Relaxed structures from a DFT study of Mo(CO)6 adsorbed on Mo(110) precovered with 4.6 CO per nm²

They can include metastable forms and reference structures, such as a clean host or a free molecule. Learned potentials proposed many of the starting structures, and made any amorphous part.

A slab (C8Mo100O8), relaxed in rev-vdW-DF2 with the first 50 atoms held:
116
Lattice="13.6343 0 0 -4.5448 12.8545 0 0 0 22.5" pbc="T T F"
Mo 0 0 6
Mo 2.727 0 6
Mo 5.454 0 6
Mo 8.181 0 6
Mo 10.907 0 6
Mo -0.909 2.571 6
Mo 1.818 2.571 6
Mo 4.545 2.571 6
Mo 7.272 2.571 6
Mo 9.998 2.571 6
Mo -1.818 5.142 6
Mo 0.909 5.142 6
Mo 3.636 5.142 6
Mo 6.363 5.142 6
Mo 9.089 5.142 6
Mo -2.727 7.713 6
Mo 0 7.713 6
Mo 2.727 7.713 6
Mo 5.454 7.713 6
Mo 8.181 7.713 6
Mo -3.636 10.284 6
Mo -0.909 10.284 6
Mo 1.818 10.284 6
Mo 4.545 10.284 6
Mo 7.272 10.284 6
Mo 0.909 1.286 8.226
Mo 3.636 1.286 8.226
Mo 6.363 1.286 8.226
Mo 9.089 1.286 8.226
Mo 11.816 1.286 8.226
Mo 0 3.856 8.226
Mo 2.727 3.856 8.226
Mo 5.454 3.856 8.226
Mo 8.181 3.856 8.226
Mo 10.907 3.856 8.226
Mo -0.909 6.427 8.226
Mo 1.818 6.427 8.226
Mo 4.545 6.427 8.226
Mo 7.272 6.427 8.226
Mo 9.999 6.427 8.226
Mo -1.818 8.998 8.226
Mo 0.909 8.998 8.226
Mo 3.636 8.998 8.226
Mo 6.363 8.998 8.226
Mo 9.089 8.998 8.226
Mo -2.727 11.569 8.226
Mo 0 11.569 8.226
Mo 2.727 11.569 8.226
Mo 5.454 11.569 8.226
Mo 8.181 11.569 8.226
Mo 2.718 0.006 10.446
Mo -0.907 2.565 10.446
Mo 1.809 2.557 10.44
Mo 4.564 2.6 10.441
Mo 7.269 2.58 10.446
Mo 0.916 5.15 10.432
Mo 9.099 5.14 10.424
Mo 11.799 5.112 10.438
Mo 2.718 7.679 10.426
Mo 5.434 7.709 10.406
Mo 0.901 12.834 10.445
Mo 6.371 12.836 10.438
Mo -0.001 0.013 10.466
Mo 9.996 2.554 10.481
Mo 3.634 5.135 10.452
Mo 6.367 5.162 10.484
Mo -2.696 7.719 10.454
Mo 0.005 7.719 10.453
Mo 8.178 7.713 10.491
Mo -0.917 10.292 10.487
Mo 1.836 10.271 10.455
Mo 4.55 10.273 10.456
Mo 7.267 10.299 10.46
Mo 9.98 10.282 10.455
Mo 3.635 12.85 10.49
Mo 9.111 1.274 12.581
Mo 0.936 1.351 12.606
Mo 5.428 3.845 12.61
Mo 8.21 3.874 12.641
Mo 10.902 3.909 12.604
Mo 1.804 6.408 12.59
Mo 7.255 6.431 12.591
Mo 0.93 8.973 12.645
Mo 3.63 8.989 12.623
Mo 9.139 8.989 12.603
Mo -1.842 9.09 12.631
Mo 0.087 11.605 12.583
Mo 5.43 11.561 12.638
Mo 3.604 1.255 12.671
Mo 11.8 1.269 12.66
Mo 6.392 1.378 12.69
Mo -0.024 3.808 12.682
Mo 2.753 3.912 12.689
Mo -0.886 6.433 12.664
Mo 10.015 6.425 12.67
Mo 4.567 6.462 12.671
Mo 6.434 9.057 12.698
Mo -2.754 11.613 12.654
Mo 2.686 11.648 12.665
Mo 8.184 11.609 12.67
C -0.505 7.805 14.02
C 4.035 10.323 14.009
C 2.854 0.084 14.101
C 7.135 2.564 14.116
C -0.917 2.718 14.099
C 3.638 5.002 14.11
C 7.383 10.093 14.115
C 9.098 6.957 14.399
O -0.387 8.956 14.541
O 4.134 11.451 14.57
O 12.092 1.925 14.822
O 4.261 5.788 14.839
O -2.239 12.096 14.826
O 7.68 3.395 14.852
O 7.971 10.893 14.854
O 8.658 7.17 15.464

A slab (C8Mo100O8), relaxed in rev-vdW-DF2 with the first 50 atoms held:
116
Lattice="13.6343 0 0 -4.5448 12.8545 0 0 0 22.5" pbc="T T F"
Mo 0 0 6
Mo 2.727 0 6
Mo 5.454 0 6
Mo 8.181 0 6
Mo 10.907 0 6
Mo -0.909 2.571 6
Mo 1.818 2.571 6
Mo 4.545 2.571 6
Mo 7.272 2.571 6
Mo 9.998 2.571 6
Mo -1.818 5.142 6
Mo 0.909 5.142 6
Mo 3.636 5.142 6
Mo 6.363 5.142 6
Mo 9.089 5.142 6
Mo -2.727 7.713 6
Mo 0 7.713 6
Mo 2.727 7.713 6
Mo 5.454 7.713 6
Mo 8.181 7.713 6
Mo -3.636 10.284 6
Mo -0.909 10.284 6
Mo 1.818 10.284 6
Mo 4.545 10.284 6
Mo 7.272 10.284 6
Mo 0.909 1.286 8.226
Mo 3.636 1.286 8.226
Mo 6.363 1.286 8.226
Mo 9.089 1.286 8.226
Mo 11.816 1.286 8.226
Mo 0 3.856 8.226
Mo 2.727 3.856 8.226
Mo 5.454 3.856 8.226
Mo 8.181 3.856 8.226
Mo 10.907 3.856 8.226
Mo -0.909 6.427 8.226
Mo 1.818 6.427 8.226
Mo 4.545 6.427 8.226
Mo 7.272 6.427 8.226
Mo 9.999 6.427 8.226
Mo -1.818 8.998 8.226
Mo 0.909 8.998 8.226
Mo 3.636 8.998 8.226
Mo 6.363 8.998 8.226
Mo 9.089 8.998 8.226
Mo -2.727 11.569 8.226
Mo 0 11.569 8.226
Mo 2.727 11.569 8.226
Mo 5.454 11.569 8.226
Mo 8.181 11.569 8.226
Mo 2.716 0.002 10.449
Mo 1.815 2.549 10.432
Mo 4.573 2.6 10.433
Mo 7.273 2.586 10.442
Mo 0.917 5.138 10.436
Mo 9.099 5.147 10.424
Mo 11.798 5.111 10.434
Mo 0.008 7.716 10.445
Mo 2.712 7.674 10.427
Mo 5.423 7.704 10.396
Mo 0.91 12.834 10.435
Mo 6.358 12.839 10.428
Mo 13.616 0.013 10.485
Mo -0.895 2.555 10.46
Mo 9.996 2.557 10.482
Mo 3.631 5.135 10.452
Mo 6.368 5.163 10.486
Mo -2.699 7.727 10.453
Mo 8.172 7.721 10.499
Mo -0.903 10.283 10.478
Mo 1.839 10.276 10.452
Mo 4.543 10.272 10.454
Mo 7.27 10.3 10.463
Mo 9.996 10.28 10.478
Mo 3.634 12.849 10.489
Mo 3.649 1.287 12.627
Mo 9.107 1.28 12.579
Mo 5.435 3.855 12.607
Mo 8.214 3.877 12.646
Mo 10.901 3.911 12.596
Mo -0.895 6.43 12.639
Mo 1.789 6.408 12.6
Mo 7.254 6.442 12.59
Mo 0.939 8.976 12.638
Mo 3.62 8.988 12.625
Mo 6.399 8.999 12.647
Mo -2.68 11.616 12.605
Mo 0.086 11.606 12.584
Mo 8.099 11.6 12.633
Mo 11.751 1.244 12.693
Mo 0.859 1.294 12.668
Mo 6.398 1.376 12.69
Mo -0.025 3.776 12.691
Mo 2.751 3.907 12.672
Mo 10.009 6.445 12.676
Mo 4.553 6.453 12.667
Mo 9.237 9.043 12.687
Mo -1.789 9.094 12.671
Mo 5.423 11.561 12.665
Mo 2.677 11.654 12.665
C 2.515 0.457 14.01
C -0.44 7.763 14.013
C 7.52 9.851 14.006
C 4.002 10.322 14.012
C 7.121 2.581 14.113
C 12.642 2.744 14.101
C 3.61 5.008 14.101
C 9.054 6.835 14.421
O 1.456 0.009 14.542
O -0.34 8.916 14.545
O 8.559 10.354 14.535
O 4.11 11.458 14.562
O 11.972 1.973 14.816
O 7.648 3.431 14.844
O 4.223 5.804 14.83
O 8.573 6.985 15.478

A slab (C8Mo100O8), relaxed in rev-vdW-DF2 with the first 50 atoms held:
116
Lattice="13.6343 0 0 -4.5448 12.8545 0 0 0 22.5" pbc="T T F"
Mo 0 0 6
Mo 2.727 0 6
Mo 5.454 0 6
Mo 8.181 0 6
Mo 10.907 0 6
Mo -0.909 2.571 6
Mo 1.818 2.571 6
Mo 4.545 2.571 6
Mo 7.272 2.571 6
Mo 9.998 2.571 6
Mo -1.818 5.142 6
Mo 0.909 5.142 6
Mo 3.636 5.142 6
Mo 6.363 5.142 6
Mo 9.089 5.142 6
Mo -2.727 7.713 6
Mo 0 7.713 6
Mo 2.727 7.713 6
Mo 5.454 7.713 6
Mo 8.181 7.713 6
Mo -3.636 10.284 6
Mo -0.909 10.284 6
Mo 1.818 10.284 6
Mo 4.545 10.284 6
Mo 7.272 10.284 6
Mo 0.909 1.286 8.226
Mo 3.636 1.286 8.226
Mo 6.363 1.286 8.226
Mo 9.089 1.286 8.226
Mo 11.816 1.286 8.226
Mo 0 3.856 8.226
Mo 2.727 3.856 8.226
Mo 5.454 3.856 8.226
Mo 8.181 3.856 8.226
Mo 10.907 3.856 8.226
Mo -0.909 6.427 8.226
Mo 1.818 6.427 8.226
Mo 4.545 6.427 8.226
Mo 7.272 6.427 8.226
Mo 9.999 6.427 8.226
Mo -1.818 8.998 8.226
Mo 0.909 8.998 8.226
Mo 3.636 8.998 8.226
Mo 6.363 8.998 8.226
Mo 9.089 8.998 8.226
Mo -2.727 11.569 8.226
Mo 0 11.569 8.226
Mo 2.727 11.569 8.226
Mo 5.454 11.569 8.226
Mo 8.181 11.569 8.226
Mo 2.713 0.004 10.445
Mo -0.907 2.565 10.447
Mo 4.572 2.577 10.402
Mo 9.105 5.142 10.424
Mo 11.8 5.114 10.438
Mo 0.91 5.154 10.419
Mo 2.706 7.689 10.414
Mo 5.416 7.693 10.434
Mo 0.899 12.834 10.443
Mo 6.373 12.833 10.438
Mo 0.005 0.02 10.468
Mo 1.825 2.584 10.48
Mo 7.262 2.58 10.45
Mo 9.995 2.554 10.481
Mo 3.651 5.125 10.466
Mo 6.401 5.153 10.467
Mo -2.698 7.718 10.455
Mo 0 7.722 10.455
Mo 8.179 7.713 10.488
Mo -0.919 10.295 10.487
Mo 1.832 10.275 10.457
Mo 4.546 10.274 10.458
Mo 7.265 10.293 10.46
Mo 9.977 10.282 10.454
Mo 3.636 12.85 10.489
Mo 0.934 1.344 12.613
Mo 9.109 1.27 12.579
Mo 2.712 3.878 12.611
Mo 8.218 3.883 12.647
Mo 10.91 3.907 12.603
Mo 1.836 6.394 12.555
Mo 7.265 6.423 12.594
Mo 4.562 6.453 12.606
Mo 3.615 8.995 12.634
Mo 9.134 8.988 12.602
Mo -1.848 9.093 12.628
Mo 0.078 11.604 12.585
Mo 5.428 11.555 12.637
Mo 3.619 1.25 12.658
Mo 11.805 1.265 12.661
Mo 6.4 1.377 12.694
Mo -0.024 3.817 12.686
Mo 5.407 3.862 12.703
Mo -0.879 6.438 12.668
Mo 10.019 6.429 12.667
Mo 0.922 8.981 12.652
Mo 6.423 9.038 12.706
Mo -2.763 11.615 12.664
Mo 2.676 11.647 12.658
Mo 8.186 11.601 12.672
C -0.524 7.814 14.023
C 4.032 10.335 14.013
C 2.853 0.098 14.095
C 7.263 2.486 14.114
C -0.919 2.716 14.096
C 7.367 10.095 14.112
C 4.465 4.569 14.348
C 9.132 6.984 14.405
O -0.404 8.967 14.54
O 4.144 11.454 14.583
O 12.076 1.933 14.819
O 7.925 3.25 14.834
O -2.22 12.085 14.813
O 7.946 10.899 14.854
O 4.059 4.889 15.408
O 8.708 7.212 15.473

A slab (C14Mo101O14), relaxed in rev-vdW-DF2 with the first 50 atoms held:
129
Lattice="13.6343 0 0 -4.5448 12.8545 0 0 0 25" pbc="T T F"
Mo 0 0 6
Mo 2.727 0 6
Mo 5.454 0 6
Mo 8.181 0 6
Mo 10.907 0 6
Mo -0.909 2.571 6
Mo 1.818 2.571 6
Mo 4.545 2.571 6
Mo 7.272 2.571 6
Mo 9.998 2.571 6
Mo -1.818 5.142 6
Mo 0.909 5.142 6
Mo 3.636 5.142 6
Mo 6.363 5.142 6
Mo 9.089 5.142 6
Mo -2.727 7.713 6
Mo 0 7.713 6
Mo 2.727 7.713 6
Mo 5.454 7.713 6
Mo 8.181 7.713 6
Mo -3.636 10.284 6
Mo -0.909 10.284 6
Mo 1.818 10.284 6
Mo 4.545 10.284 6
Mo 7.272 10.284 6
Mo 0.909 1.286 8.226
Mo 3.636 1.286 8.226
Mo 6.363 1.286 8.226
Mo 9.089 1.286 8.226
Mo 11.816 1.286 8.226
Mo 0 3.856 8.226
Mo 2.727 3.856 8.226
Mo 5.454 3.856 8.226
Mo 8.181 3.856 8.226
Mo 10.907 3.856 8.226
Mo -0.909 6.427 8.226
Mo 1.818 6.427 8.226
Mo 4.545 6.427 8.226
Mo 7.272 6.427 8.226
Mo 9.999 6.427 8.226
Mo -1.818 8.998 8.226
Mo 0.909 8.998 8.226
Mo 3.636 8.998 8.226
Mo 6.363 8.998 8.226
Mo 9.089 8.998 8.226
Mo -2.727 11.569 8.226
Mo 0 11.569 8.226
Mo 2.727 11.569 8.226
Mo 5.454 11.569 8.226
Mo 8.181 11.569 8.226
Mo 4.538 2.609 10.422
Mo 7.247 2.564 10.433
Mo -1.802 5.145 10.416
Mo 0.938 5.158 10.431
Mo -0.002 7.702 10.41
Mo 5.471 7.725 10.408
Mo 1.826 10.304 10.42
Mo 9.996 10.279 10.438
Mo -1.854 12.837 10.432
Mo 3.634 12.837 10.424
Mo 6.319 12.828 10.408
Mo 5.426 0.006 10.476
Mo 13.603 0.022 10.479
Mo 1.816 2.544 10.502
Mo -0.896 2.578 10.459
Mo 10.001 2.578 10.466
Mo 3.646 5.137 10.451
Mo 9.118 5.131 10.482
Mo 6.388 5.159 10.494
Mo -2.729 7.737 10.478
Mo 2.721 7.726 10.493
Mo 8.171 7.686 10.498
Mo -0.883 10.276 10.495
Mo 4.547 10.258 10.468
Mo 7.292 10.293 10.465
Mo 11.731 1.18 12.637
Mo 6.371 1.26 12.558
Mo 9.013 1.295 12.578
Mo 5.447 3.813 12.618
Mo 8.167 3.763 12.645
Mo 0.044 3.914 12.606
Mo 2.737 3.907 12.639
Mo -0.871 6.43 12.583
Mo 1.85 6.455 12.581
Mo -1.827 9.013 12.594
Mo 3.624 8.995 12.594
Mo -2.76 11.611 12.582
Mo -0.046 11.573 12.615
Mo 2.706 11.555 12.579
Mo 8.153 11.587 12.58
Mo 0.882 1.33 12.731
Mo 11.039 3.894 12.675
Mo 4.564 6.385 12.67
Mo 7.261 6.403 12.656
Mo 10.027 6.405 12.654
Mo 6.341 8.935 12.702
Mo 5.48 11.553 12.7
Mo 3.623 1.295 12.794
Mo 0.895 9.003 12.848
Mo 9.108 9.034 12.808
C 12.425 2.624 13.964
C 9.611 4.557 14.004
C 4.742 2.28 14.136
C 3.529 5.432 14.105
C 0.219 7.624 14.135
C 1.6 10.376 14.134
C 2.67 0.169 14.194
O 8.625 5.447 14.249
C 9.923 0.454 14.299
C 10.222 8.277 14.332
O 0.083 2.69 14.365
C 5.267 9.126 14.403
C 8.169 9.884 14.41
O 5.343 12.125 14.754
O 2.896 4.719 14.879
O -0.248 6.83 14.935
Mo 10.389 2.483 14.963
O 5.317 2.877 15.021
O 2.055 11.158 14.95
O -2.264 12.46 15.18
O 10.64 7.978 15.394
O 4.748 9.201 15.451
O 7.928 10.304 15.479
C 8.683 2.396 16.084
C 11.351 1.248 16.235
C 11.153 3.943 16.195
O 7.764 2.314 16.767
O 11.613 4.723 16.895
O 11.902 0.542 16.951

A slab (C14Mo101O14), relaxed in rev-vdW-DF2 with the first 50 atoms held:
129
Lattice="13.6343 0 0 -4.5448 12.8545 0 0 0 25" pbc="T T F"
Mo 0 0 6
Mo 2.727 0 6
Mo 5.454 0 6
Mo 8.181 0 6
Mo 10.907 0 6
Mo -0.909 2.571 6
Mo 1.818 2.571 6
Mo 4.545 2.571 6
Mo 7.272 2.571 6
Mo 9.998 2.571 6
Mo -1.818 5.142 6
Mo 0.909 5.142 6
Mo 3.636 5.142 6
Mo 6.363 5.142 6
Mo 9.089 5.142 6
Mo -2.727 7.713 6
Mo 0 7.713 6
Mo 2.727 7.713 6
Mo 5.454 7.713 6
Mo 8.181 7.713 6
Mo -3.636 10.284 6
Mo -0.909 10.284 6
Mo 1.818 10.284 6
Mo 4.545 10.284 6
Mo 7.272 10.284 6
Mo 0.909 1.286 8.226
Mo 3.636 1.286 8.226
Mo 6.363 1.286 8.226
Mo 9.089 1.286 8.226
Mo 11.816 1.286 8.226
Mo 0 3.856 8.226
Mo 2.727 3.856 8.226
Mo 5.454 3.856 8.226
Mo 8.181 3.856 8.226
Mo 10.907 3.856 8.226
Mo -0.909 6.427 8.226
Mo 1.818 6.427 8.226
Mo 4.545 6.427 8.226
Mo 7.272 6.427 8.226
Mo 9.999 6.427 8.226
Mo -1.818 8.998 8.226
Mo 0.909 8.998 8.226
Mo 3.636 8.998 8.226
Mo 6.363 8.998 8.226
Mo 9.089 8.998 8.226
Mo -2.727 11.569 8.226
Mo 0 11.569 8.226
Mo 2.727 11.569 8.226
Mo 5.454 11.569 8.226
Mo 8.181 11.569 8.226
Mo 7.239 2.55 10.417
Mo 4.537 2.604 10.423
Mo 10 2.58 10.44
Mo -1.814 5.148 10.416
Mo 0.927 5.163 10.435
Mo -0.002 7.703 10.41
Mo 5.483 7.686 10.393
Mo 1.825 10.302 10.422
Mo 9.972 10.308 10.449
Mo -1.856 12.841 10.434
Mo 3.639 12.829 10.419
Mo 6.336 12.808 10.43
Mo 5.424 0 10.477
Mo 13.617 0.028 10.456
Mo -0.897 2.578 10.459
Mo 1.818 2.552 10.507
Mo 3.638 5.133 10.458
Mo 6.389 5.135 10.477
Mo 9.104 5.152 10.479
Mo -2.719 7.745 10.455
Mo 2.732 7.724 10.498
Mo 8.185 7.696 10.467
Mo 4.55 10.248 10.477
Mo -0.889 10.282 10.492
Mo 7.266 10.28 10.469
Mo 6.359 1.248 12.551
Mo 11.733 1.186 12.626
Mo 9.03 1.289 12.563
Mo 8.163 3.741 12.624
Mo 5.479 3.817 12.615
Mo 0.02 3.918 12.604
Mo 2.731 3.911 12.637
Mo -0.903 6.439 12.588
Mo 1.822 6.457 12.596
Mo -1.826 9.014 12.586
Mo 3.671 8.973 12.586
Mo 2.722 11.546 12.591
Mo -2.774 11.626 12.596
Mo -0.049 11.573 12.611
Mo 0.873 1.351 12.73
Mo 11.004 3.88 12.671
Mo 4.552 6.408 12.694
Mo 10.015 6.389 12.661
Mo 6.406 9.018 12.704
Mo 9.14 9.015 12.665
Mo 5.41 11.55 12.727
Mo 8.175 11.602 12.672
Mo 3.621 1.301 12.804
Mo 7.268 6.42 12.799
Mo 0.901 9.007 12.847
C 12.376 2.653 13.96
C 9.442 4.591 13.989
C 4.729 2.312 14.14
C 3.456 5.478 14.095
C 0.178 7.646 14.128
C 7.243 10.183 14.103
C 1.583 10.387 14.132
C 2.713 0.128 14.185
C 9.817 0.487 14.347
O 0.036 2.699 14.364
O 8.99 5.788 14.429
C 10.118 8.577 14.386
C 6.314 7.051 14.492
O 7.814 11.007 14.834
O 5.208 12.176 14.808
Mo 10.325 2.541 14.95
O 2.837 4.77 14.882
O -0.328 6.873 14.928
O 2.023 11.182 14.947
O 5.287 2.917 15.029
O -2.23 12.354 15.132
O 10.56 8.405 15.457
O 6.038 7.249 15.61
C 8.636 2.441 16.099
C 11.354 1.334 16.199
C 11.022 4.04 16.164
O 7.729 2.353 16.798
O 11.946 0.659 16.913
O 11.427 4.859 16.853

A slab (C14Mo101O14), relaxed in rev-vdW-DF2 with the first 50 atoms held:
129
Lattice="13.6343 0 0 -4.5448 12.8545 0 0 0 25" pbc="T T F"
Mo 0 0 6
Mo 2.727 0 6
Mo 5.454 0 6
Mo 8.181 0 6
Mo 10.907 0 6
Mo -0.909 2.571 6
Mo 1.818 2.571 6
Mo 4.545 2.571 6
Mo 7.272 2.571 6
Mo 9.998 2.571 6
Mo -1.818 5.142 6
Mo 0.909 5.142 6
Mo 3.636 5.142 6
Mo 6.363 5.142 6
Mo 9.089 5.142 6
Mo -2.727 7.713 6
Mo 0 7.713 6
Mo 2.727 7.713 6
Mo 5.454 7.713 6
Mo 8.181 7.713 6
Mo -3.636 10.284 6
Mo -0.909 10.284 6
Mo 1.818 10.284 6
Mo 4.545 10.284 6
Mo 7.272 10.284 6
Mo 0.909 1.286 8.226
Mo 3.636 1.286 8.226
Mo 6.363 1.286 8.226
Mo 9.089 1.286 8.226
Mo 11.816 1.286 8.226
Mo 0 3.856 8.226
Mo 2.727 3.856 8.226
Mo 5.454 3.856 8.226
Mo 8.181 3.856 8.226
Mo 10.907 3.856 8.226
Mo -0.909 6.427 8.226
Mo 1.818 6.427 8.226
Mo 4.545 6.427 8.226
Mo 7.272 6.427 8.226
Mo 9.999 6.427 8.226
Mo -1.818 8.998 8.226
Mo 0.909 8.998 8.226
Mo 3.636 8.998 8.226
Mo 6.363 8.998 8.226
Mo 9.089 8.998 8.226
Mo -2.727 11.569 8.226
Mo 0 11.569 8.226
Mo 2.727 11.569 8.226
Mo 5.454 11.569 8.226
Mo 8.181 11.569 8.226
Mo 4.551 2.6 10.418
Mo 7.253 2.57 10.438
Mo -1.809 5.144 10.42
Mo 3.62 5.126 10.428
Mo 0.921 5.168 10.423
Mo -0.001 7.702 10.412
Mo 5.46 7.699 10.391
Mo 1.829 10.301 10.423
Mo 9.972 10.306 10.448
Mo -1.851 12.84 10.432
Mo 3.637 12.837 10.423
Mo 6.338 12.809 10.428
Mo 5.43 0.006 10.478
Mo 13.62 0.027 10.458
Mo -0.894 2.576 10.457
Mo 1.816 2.553 10.509
Mo 10.003 2.577 10.456
Mo 9.117 5.142 10.485
Mo 6.372 5.161 10.507
Mo -2.717 7.741 10.465
Mo 2.735 7.721 10.502
Mo 8.171 7.693 10.476
Mo -0.887 10.28 10.495
Mo 4.545 10.252 10.471
Mo 7.264 10.279 10.466
Mo 11.739 1.166 12.637
Mo 6.366 1.26 12.566
Mo 9.027 1.292 12.574
Mo 5.435 3.816 12.596
Mo 8.177 3.75 12.645
Mo 0.048 3.929 12.611
Mo 2.743 3.919 12.592
Mo -0.88 6.433 12.59
Mo 7.3 6.398 12.645
Mo 10.016 6.401 12.65
Mo 1.843 6.451 12.602
Mo -1.828 9.014 12.589
Mo 3.651 9 12.609
Mo 2.727 11.544 12.586
Mo -2.767 11.621 12.592
Mo -0.033 11.575 12.613
Mo 0.887 1.346 12.717
Mo 11.045 3.879 12.675
Mo 6.401 9.025 12.679
Mo 9.132 8.987 12.678
Mo 5.412 11.552 12.725
Mo 8.179 11.584 12.672
Mo 3.629 1.299 12.801
Mo 4.58 6.468 12.801
Mo 0.898 8.999 12.847
C 12.414 2.633 13.953
C 9.6 4.553 13.994
C 0.184 7.64 14.133
C 7.3 10.118 14.098
C 1.597 10.373 14.137
C 2.735 0.119 14.182
C 4.718 2.312 14.164
C 3.448 5.493 14.188
C 9.873 0.465 14.336
O 0.08 2.688 14.35
O 8.724 5.532 14.296
C 10.097 8.41 14.362
C 5.611 7.059 14.451
O 7.875 10.953 14.818
O 5.253 12.148 14.793
O -0.325 6.862 14.927
Mo 10.379 2.491 14.962
O 2.021 11.149 14.974
O 5.248 2.853 15.101
O -2.209 12.335 15.122
O 3.009 5.021 15.197
O 10.516 8.16 15.431
O 5.985 7.214 15.552
C 8.676 2.392 16.086
C 11.378 1.27 16.223
C 11.107 3.962 16.206
O 7.758 2.297 16.77
O 11.954 0.58 16.935
O 11.534 4.753 16.914

A slab (C14Mo101O14), relaxed in rev-vdW-DF2 with the first 50 atoms held:
129
Lattice="13.6343 0 0 -4.5448 12.8545 0 0 0 25" pbc="T T F"
Mo 0 0 6
Mo 2.727 0 6
Mo 5.454 0 6
Mo 8.181 0 6
Mo 10.907 0 6
Mo -0.909 2.571 6
Mo 1.818 2.571 6
Mo 4.545 2.571 6
Mo 7.272 2.571 6
Mo 9.998 2.571 6
Mo -1.818 5.142 6
Mo 0.909 5.142 6
Mo 3.636 5.142 6
Mo 6.363 5.142 6
Mo 9.089 5.142 6
Mo -2.727 7.713 6
Mo 0 7.713 6
Mo 2.727 7.713 6
Mo 5.454 7.713 6
Mo 8.181 7.713 6
Mo -3.636 10.284 6
Mo -0.909 10.284 6
Mo 1.818 10.284 6
Mo 4.545 10.284 6
Mo 7.272 10.284 6
Mo 0.909 1.286 8.226
Mo 3.636 1.286 8.226
Mo 6.363 1.286 8.226
Mo 9.089 1.286 8.226
Mo 11.816 1.286 8.226
Mo 0 3.856 8.226
Mo 2.727 3.856 8.226
Mo 5.454 3.856 8.226
Mo 8.181 3.856 8.226
Mo 10.907 3.856 8.226
Mo -0.909 6.427 8.226
Mo 1.818 6.427 8.226
Mo 4.545 6.427 8.226
Mo 7.272 6.427 8.226
Mo 9.999 6.427 8.226
Mo -1.818 8.998 8.226
Mo 0.909 8.998 8.226
Mo 3.636 8.998 8.226
Mo 6.363 8.998 8.226
Mo 9.089 8.998 8.226
Mo -2.727 11.569 8.226
Mo 0 11.569 8.226
Mo 2.727 11.569 8.226
Mo 5.454 11.569 8.226
Mo 8.181 11.569 8.226
Mo 4.565 2.587 10.412
Mo 7.246 2.568 10.406
Mo 3.639 5.129 10.443
Mo 9.097 5.113 10.446
Mo -1.817 5.153 10.449
Mo 0.927 5.17 10.422
Mo -0.028 7.705 10.421
Mo 5.461 7.705 10.399
Mo 1.835 10.3 10.429
Mo -1.853 12.834 10.436
Mo 6.336 12.814 10.423
Mo 13.62 0.032 10.455
Mo -0.894 2.575 10.455
Mo 1.825 2.565 10.511
Mo 10.007 2.572 10.453
Mo 6.386 5.167 10.478
Mo -2.715 7.731 10.463
Mo 2.72 7.728 10.498
Mo 8.202 7.688 10.51
Mo -0.892 10.286 10.482
Mo 4.546 10.253 10.484
Mo 7.263 10.288 10.46
Mo 9.98 10.287 10.462
Mo 0.87 12.843 10.473
Mo 3.632 12.847 10.451
Mo 11.751 1.187 12.632
Mo 9.036 1.315 12.586
Mo 5.438 3.837 12.607
Mo 8.168 3.799 12.598
Mo 0.061 3.932 12.626
Mo 2.756 3.911 12.572
Mo -0.849 6.41 12.581
Mo 1.858 6.402 12.581
Mo 7.26 6.411 12.637
Mo -1.856 9.021 12.647
Mo 9.091 9.038 12.595
Mo -2.75 11.616 12.584
Mo -0.052 11.581 12.611
Mo 2.688 11.556 12.594
Mo 0.894 1.345 12.722
Mo 6.34 1.255 12.679
Mo 11.036 3.89 12.67
Mo 4.591 6.461 12.673
Mo 3.75 9.002 12.656
Mo 6.439 9.025 12.687
Mo 5.45 11.568 12.708
Mo 8.191 11.596 12.669
Mo 3.609 1.318 12.817
Mo 10.074 6.515 12.803
Mo 0.887 8.972 12.763
C 12.451 2.611 13.965
C 9.62 4.528 14.011
C 2.097 9.896 14.009
C 4.459 2.558 14.149
C 7.364 10.087 14.107
C 2.807 0.049 14.188
O 8.606 5.397 14.214
C 0.237 7.662 14.155
C 10.608 7.861 14.173
C 9.917 0.497 14.337
O 0.113 2.685 14.361
C 3.667 6.859 14.438
C 6.784 0.459 14.483
O 3.113 10.204 14.656
O 8.001 10.885 14.815
O 5.316 12.166 14.768
Mo 10.438 2.511 14.985
O 4.89 3.338 14.981
O -2.611 8.677 14.976
O -0.077 7.056 15.142
O -2.084 12.304 15.171
O 3.248 7.034 15.515
O 6.923 0.1 15.583
C 8.738 2.675 16.107
C 11.324 3.926 16.178
C 11.32 1.242 16.285
O 7.81 2.825 16.766
O 11.859 4.681 16.853
O 11.823 0.519 17.019
